Relaxed structures: Fm-3m CaF2(111) on I-42d MgGeP2(110)

7 cells of CaF2(111) on 2 of MgGeP2(110), with [1-21] along [1-11]; the film is strained by +0.4% and −4.0% in the plane and +2.1% along its normal. The learned potential PET-MAD placed the film on the substrate, for up to three pairs of terminations. DFT then relaxed up to 6 Å on each side of the interface, with the rest of the substrate held and the rest of the film rigid, and the same atoms of each slab alone.

The interface (42 Ca, 84 F, 18 Ge, 18 Mg and 36 P atoms), relaxed in r2SCAN+rVV10:
198
Lattice="6.6733 0 0 3.221 12.8923 0 0 0 50.4" pbc="T T F"
P 4.838 3.839 6.815
P 3.112 10.285 6.815
P 2.571 0.843 7.188
P 7.518 7.289 7.188
Mg 5.187 6.226 7.492
Mg 3.461 12.672 7.492
Ge 2.943 3.086 7.619
Ge 7.89 9.532 7.619
Mg 5.795 3.228 9.125
P 1.49 4.101 9.071
Mg 4.069 9.674 9.125
P 6.437 10.548 9.071
Ge 1.638 6.43 9.204
Ge 6.585 12.876 9.204
P 5.569 0.72 9.388
P 3.842 7.166 9.388
P 2.239 0.699 11.132
P 7.186 7.145 11.132
Mg 2.468 3.22 11.274
Ge 4.971 6.443 11.286
Mg 7.415 9.666 11.274
Ge 3.245 12.889 11.286
P 4.855 4.115 11.357
P 3.129 10.561 11.357
P 5.698 0.903 13.177
P 3.972 7.349 13.177
Mg 3.337 0 13.3
Ge 5.81 3.223 13.3
Mg 1.611 6.446 13.3
Ge 4.084 9.669 13.3
P 1.349 3.932 13.422
P 6.296 10.378 13.422
P 4.686 3.932 15.208
P 2.96 10.378 15.208
Mg 0 0 15.331
Ge 2.474 3.223 15.331
Mg 4.947 6.446 15.331
Ge 7.421 9.669 15.331
P 2.361 0.903 15.453
P 7.309 7.349 15.453
P 1.498 4.126 17.24
P 6.445 10.572 17.24
Ge 3.337 0 17.362
Mg 5.81 3.223 17.362
Ge 1.611 6.446 17.362
Mg 4.084 9.669 17.362
P 5.549 0.709 17.485
P 3.823 7.155 17.485
P 2.208 0.706 19.284
P 7.159 7.148 19.287
Mg 2.498 3.23 19.383
Ge 4.946 6.428 19.394
Mg 7.413 9.68 19.389
Ge 9.886 12.884 19.402
P 4.868 4.108 19.518
P 3.105 10.562 19.509
P 5.704 0.876 21.325
P 3.952 7.33 21.293
Ge 5.85 3.196 21.433
Ge 4.07 9.649 21.422
Mg 3.307 0.06 21.491
Mg 8.252 6.451 21.474
P 1.406 3.922 21.605
P 6.268 10.439 21.569
Ge 7.63 9.269 22.953
Ge 2.762 2.807 23.065
P 4.835 3.786 23.432
P 3.008 10.2 23.407
Mg 4.873 6.491 23.505
Mg 9.84 12.848 23.541
P 7.334 7.241 23.706
P 2.421 0.759 23.793
F 5.63 0.204 25.18
F 4.254 7.008 25.284
F 7.596 9.569 25.967
F 4.317 11.354 26.015
F 0.951 2.222 26.079
F 7.574 5.622 26.114
F 4.211 3.959 26.2
Ca 1.996 7.566 26.45
Ca 5.457 2.126 26.627
Ca 5.476 9.583 26.693
Ca 8.824 11.274 26.687
Ca 1.946 0.346 26.784
Ca 2.089 3.943 26.893
Ca 5.405 5.718 26.86
F 3.283 9.274 27.35
F 6.615 11.562 27.418
F 3.318 1.934 27.529
F 6.41 7.664 27.452
F 6.485 0.292 27.636
F 3.192 5.937 27.591
F 6.5 3.893 27.689
F 5.377 9.553 29.007
F 8.7 11.226 29.037
F 2.043 0.25 29.131
F 2.096 3.924 29.141
F 1.955 7.672 29.079
F 5.385 2.09 29.187
F 5.373 5.806 29.158
Ca 6.53 0.253 29.943
Ca 3.215 2.085 29.937
Ca 3.14 5.831 29.921
Ca 6.489 7.657 29.894
Ca 3.13 9.447 29.879
Ca 6.463 11.333 29.899
Ca 6.492 3.93 29.965
F 4.335 0.227 30.74
F 0.99 2.1 30.749
F 7.62 5.803 30.73
F 4.278 7.672 30.711
F 7.578 9.499 30.735
F 4.235 11.288 30.727
F 4.282 3.971 30.752
F 6.501 0.257 32.29
F 3.148 2.099 32.29
F 6.468 3.941 32.29
F 3.115 5.782 32.29
F 6.435 7.624 32.29
F 3.082 9.466 32.29
F 6.402 11.308 32.29
Ca 4.295 0.261 33.107
Ca 0.942 2.103 33.107
Ca 4.263 3.945 33.107
Ca 7.583 5.787 33.107
Ca 4.229 7.628 33.107
Ca 7.55 9.47 33.107
Ca 4.196 11.312 33.107
F 2.09 0.267 33.923
F 5.41 2.109 33.923
F 2.057 3.95 33.923
F 5.377 5.792 33.923
F 2.024 7.634 33.923
F 5.344 9.476 33.923
F 8.664 11.318 33.923
F 4.277 0.257 35.488
F 0.924 2.099 35.488
F 4.244 3.941 35.488
F 7.564 5.782 35.488
F 4.211 7.624 35.488
F 7.531 9.466 35.488
F 4.178 11.308 35.488
Ca 2.071 0.261 36.305
Ca 5.391 2.103 36.305
Ca 2.038 3.945 36.305
Ca 5.358 5.787 36.305
Ca 2.005 7.628 36.305
Ca 5.325 9.47 36.305
Ca 8.645 11.312 36.305
F 6.539 0.267 37.121
F 3.186 2.109 37.121
F 6.506 3.95 37.121
F 3.153 5.792 37.121
F 6.473 7.634 37.121
F 3.12 9.476 37.121
F 6.44 11.318 37.121
F 2.037 0.255 38.685
F 5.357 2.096 38.685
F 2.004 3.938 38.685
F 5.324 5.78 38.685
F 1.971 7.622 38.685
F 5.291 9.463 38.685
F 8.611 11.305 38.685
Ca 6.502 0.257 39.508
Ca 3.149 2.099 39.508
Ca 6.469 3.941 39.508
Ca 3.116 5.782 39.508
Ca 6.436 7.624 39.508
Ca 3.083 9.466 39.508
Ca 6.403 11.307 39.508
F 4.289 0.262 40.323
F 0.936 2.104 40.323
F 4.256 3.945 40.323
F 7.576 5.787 40.323
F 4.223 7.629 40.323
F 7.543 9.471 40.323
F 4.19 11.312 40.323
F 6.454 0.25 41.864
F 3.101 2.092 41.864
F 6.421 3.933 41.864
F 3.067 5.775 41.864
F 6.388 7.617 41.864
F 3.034 9.459 41.864
F 6.355 11.3 41.864
Ca 4.245 0.254 42.688
Ca 0.892 2.096 42.688
Ca 4.212 3.938 42.688
Ca 7.532 5.78 42.688
Ca 4.179 7.621 42.688
Ca 7.499 9.463 42.688
Ca 4.146 11.305 42.688
F 2.019 0.255 43.535
F 5.339 2.097 43.535
F 1.986 3.939 43.535
F 5.306 5.78 43.535
F 1.953 7.622 43.535
F 5.273 9.464 43.535
F 8.593 11.306 43.535

The strained slab of Fm-3m CaF2(111) alone (42 Ca and 84 F atoms), relaxed in r2SCAN+rVV10:
126
Lattice="6.6733 0 0 3.221 12.8923 0 0 0 30.72" pbc="T T F"
F 4.343 0.275 6.557
F 0.991 2.117 6.557
F 4.311 3.959 6.557
F 7.631 5.8 6.557
F 4.278 7.642 6.557
F 7.598 9.484 6.557
F 4.245 11.326 6.557
Ca 2.116 0.277 7.393
Ca 5.437 2.118 7.392
Ca 2.084 3.96 7.393
Ca 5.404 5.802 7.393
Ca 2.051 7.643 7.392
Ca 5.371 9.485 7.393
Ca 8.691 11.327 7.393
F 6.581 0.28 8.211
F 3.228 2.122 8.212
F 6.548 3.963 8.211
F 3.195 5.805 8.212
F 6.515 7.647 8.211
F 3.162 9.488 8.212
F 6.482 11.33 8.211
F 2.078 0.268 9.75
F 5.398 2.11 9.75
F 2.044 3.952 9.75
F 5.365 5.794 9.75
F 2.011 7.635 9.75
F 5.331 9.477 9.75
F 8.652 11.319 9.75
Ca 6.538 0.272 10.571
Ca 3.185 2.114 10.571
Ca 6.505 3.955 10.571
Ca 3.152 5.797 10.571
Ca 6.472 7.639 10.571
Ca 3.119 9.481 10.571
Ca 6.439 11.322 10.571
F 4.326 0.275 11.384
F 0.973 2.116 11.384
F 4.293 3.958 11.384
F 7.614 5.8 11.384
F 4.26 7.642 11.384
F 7.58 9.483 11.384
F 4.227 11.325 11.384
F 6.495 0.263 12.944
F 3.141 2.105 12.944
F 6.462 3.946 12.944
F 3.108 5.788 12.944
F 6.428 7.63 12.944
F 3.075 9.472 12.944
F 6.395 11.313 12.944
Ca 4.289 0.267 13.761
Ca 0.936 2.109 13.761
Ca 4.256 3.95 13.761
Ca 7.576 5.792 13.761
Ca 4.223 7.634 13.761
Ca 7.543 9.476 13.761
Ca 4.189 11.318 13.761
F 2.083 0.273 14.576
F 5.403 2.114 14.576
F 2.05 3.956 14.576
F 5.37 5.798 14.576
F 2.017 7.64 14.576
F 5.337 9.481 14.576
F 8.657 11.323 14.576
F 4.27 0.263 16.142
F 0.917 2.105 16.142
F 4.237 3.946 16.142
F 7.557 5.788 16.142
F 4.204 7.63 16.142
F 7.524 9.472 16.142
F 4.171 11.313 16.142
Ca 2.064 0.267 16.959
Ca 5.384 2.109 16.959
Ca 2.031 3.95 16.959
Ca 5.351 5.792 16.959
Ca 1.998 7.634 16.959
Ca 5.318 9.476 16.959
Ca 8.638 11.318 16.959
F 6.532 0.273 17.774
F 3.179 2.114 17.774
F 6.499 3.956 17.774
F 3.146 5.798 17.774
F 6.466 7.64 17.774
F 3.113 9.481 17.774
F 6.433 11.323 17.774
F 2.03 0.26 19.338
F 5.35 2.102 19.338
F 1.997 3.944 19.338
F 5.317 5.786 19.338
F 1.964 7.627 19.338
F 5.284 9.469 19.338
F 8.604 11.311 19.338
Ca 6.495 0.263 20.162
Ca 3.142 2.104 20.162
Ca 6.462 3.946 20.162
Ca 3.109 5.788 20.162
Ca 6.429 7.63 20.162
Ca 3.076 9.471 20.162
Ca 6.396 11.313 20.162
F 4.282 0.268 20.977
F 0.929 2.109 20.977
F 4.249 3.951 20.977
F 7.569 5.793 20.977
F 4.216 7.635 20.977
F 7.536 9.476 20.977
F 4.183 11.318 20.977
F 6.447 0.256 22.518
F 3.094 2.097 22.518
F 6.414 3.939 22.518
F 3.061 5.781 22.518
F 6.381 7.623 22.518
F 3.027 9.464 22.518
F 6.348 11.306 22.518
Ca 4.238 0.26 23.341
Ca 0.885 2.102 23.341
Ca 4.205 3.944 23.341
Ca 7.525 5.785 23.341
Ca 4.172 7.627 23.341
Ca 7.492 9.469 23.341
Ca 4.139 11.311 23.341
F 2.012 0.261 24.188
F 5.332 2.103 24.188
F 1.979 3.944 24.188
F 5.299 5.786 24.188
F 1.946 7.628 24.188
F 5.266 9.47 24.188
F 8.586 11.312 24.188
